Relaxed structures: R-3c AlF3(01-12) on Pnma TcP3(100)

2 cells of AlF3(01-12) on 3 of TcP3(100), with [01-1-1] along [001]; the film is strained by +2.6% and −2.9% in the plane and −0.5% along its normal. The learned potential PET-MAD placed the film on the substrate, for up to three pairs of terminations. DFT then relaxed up to 6 Å on each side of the interface, with the rest of the substrate held and the rest of the film rigid, and the same atoms of each slab alone.

The strained slab of R-3c AlF3(01-12) alone (24 Al and 72 F atoms), relaxed in r2SCAN+rVV10:
96
Lattice="0 5.1293 0 -9.3166 0 0 0 0 34.56" pbc="T T F"
F -7.927 5.03 6.955
F -3.268 5.024 6.953
F -6.281 3.446 8.213
F -1.623 3.446 8.212
F -5.921 0.94 8.252
F -1.263 0.94 8.254
Al -7.343 4.936 8.509
Al -2.686 4.935 8.508
Al -5.056 2.354 8.837
Al -0.398 2.354 8.836
F -8.294 1.331 9.027
F -3.636 1.33 9.03
F -8.676 3.765 9.027
F -4.019 3.766 9.027
F -6.856 4.841 10.335
F -2.195 4.839 10.333
F -5.635 2.275 10.471
F -0.977 2.275 10.47
F -8.767 0.674 11.73
F -4.112 0.671 11.734
F -8.298 3.224 11.732
F -3.64 3.226 11.73
Al -7.361 4.735 12.077
Al -2.702 4.735 12.076
Al -5.036 2.169 12.158
Al -0.378 2.169 12.157
F -6.437 1.1 12.512
F -1.78 1.102 12.509
F -5.961 3.683 12.503
F -1.302 3.683 12.502
F -9.145 2.064 13.84
F -4.487 2.064 13.84
F -7.877 4.624 13.836
F -3.219 4.624 13.836
F -5.935 0.441 15.184
F -1.277 0.441 15.184
F -6.43 3.01 15.178
F -1.772 3.01 15.178
Al -5.021 1.958 15.557
Al -0.362 1.958 15.557
Al -7.351 4.523 15.558
Al -2.692 4.523 15.558
F -8.27 0.908 15.934
F -3.612 0.908 15.934
F -8.758 3.466 15.937
F -4.1 3.466 15.937
F -5.548 1.857 17.275
F -0.89 1.857 17.275
F -6.816 4.425 17.278
F -2.158 4.425 17.278
F -8.759 0.243 18.616
F -4.101 0.243 18.616
F -8.264 2.803 18.622
F -3.606 2.803 18.622
Al -5.021 1.755 18.997
Al -0.363 1.755 18.997
Al -7.35 4.32 18.995
Al -2.692 4.32 18.995
F -6.429 0.698 19.375
F -1.771 0.698 19.375
F -5.941 3.27 19.373
F -1.283 3.27 19.373
F -9.145 1.658 20.717
F -4.487 1.658 20.717
F -7.877 4.218 20.713
F -3.219 4.218 20.713
F -5.935 0.036 22.061
F -1.277 0.036 22.061
F -6.43 2.604 22.055
F -1.772 2.604 22.055
Al -7.353 4.114 22.402
Al -2.694 4.114 22.402
Al -5.027 1.547 22.479
Al -0.368 1.547 22.479
F -8.267 0.489 22.828
F -3.609 0.489 22.828
F -8.752 3.061 22.829
F -4.094 3.061 22.829
F -6.759 4.003 24.091
F -2.101 4.003 24.091
F -5.531 1.442 24.228
F -0.873 1.442 24.228
F -8.765 4.941 25.537
F -4.107 4.941 25.537
F -8.37 2.507 25.556
F -3.711 2.507 25.556
Al -7.335 3.926 25.726
Al -2.676 3.926 25.726
Al -5.049 1.342 26.065
Al -0.391 1.342 26.065
F -6.482 0.219 26.312
F -1.823 0.219 26.312
F -6.103 2.84 26.363
F -1.445 2.84 26.363
F -9.13 1.225 27.628
F -4.471 1.225 27.628
